Relaxed crystal structures

La2TcO5 (P21/c), relaxed in HSE06:
{"group": "P2_1/c", "cell": {"a": 9.28, "b": 5.856, "c": 7.917, "beta": 100.91}, "sites": [["La", "4e", 0.3234, 0.7471, 0.4666], ["La", "4e", 0.05, 0.259, 0.3784], ["Tc", "4e", 0.352, 0.2558, 0.2123], ["O", "4e", 0.4707, 0.5522, 0.2114], ["O", "4e", 0.1823, 0.4567, 0.1269], ["O", "4e", 0.2299, 0.9876, 0.2274], ["O", "4e", 0.3523, 0.3266, 0.4631], ["O", "4e", 0.0755, 0.6576, 0.3988]]}

La2Tc3O9 (Imma), relaxed in HSE06:
{"group": "Imma", "cell": {"a": 5.557, "b": 23.497, "c": 5.593}, "sites": [["La", "8h", 0, 0.0936, 0.4978], ["Tc", "4a", 0, 0, 0], ["Tc", "8h", 0, 0.1727, 0.0031], ["O", "8h", 0, 0.0827, 0.0587], ["O", "4e", 0, 0.25, 0.969], ["O", "8g", 0.25, 0.9863, 0.25], ["O", "8g", 0.25, 0.1649, 0.25], ["O", "8g", 0.25, 0.847, 0.25]]}

La2Tc3O9 (C2/c), relaxed in HSE06:
{"group": "C2/c", "cell": {"a": 18.19, "b": 5.59, "c": 7.851, "beta": 115.11}, "sites": [["La", "8f", 0.34, 0.4966, 0.5895], ["Tc", "4a", 0, 0, 0], ["Tc", "8f", 0.3366, -0.0042, 0.3375], ["O", "4e", 0, 0.039, 0.25], ["O", "8f", 0.3245, 0.0624, 0.5749], ["O", "8f", 0.0831, 0.2494, 0.0574], ["O", "8f", 0.242, 0.2222, 0.2069], ["O", "8f", 0.4019, 0.2892, 0.3849]]}

La2Tc3O9 (C2/c), relaxed in HSE06:
{"group": "I2/a", "cell": {"a": 23.548, "b": 5.578, "c": 5.548, "beta": 89.83}, "sites": [["La", "8f", 0.0936, 0.4926, 0.0036], ["Tc", "4a", 0, 0, 0], ["Tc", "8f", 0.1726, 0.0002, 0.0008], ["O", "8f", 0.083, 0.0381, -0.0031], ["O", "4e", 0.25, 0.9768, 0], ["O", "8f", 0.9934, 0.3037, 0.196], ["O", "8f", 0.1628, 0.2443, 0.2561], ["O", "8f", 0.8459, 0.247, 0.2525]]}
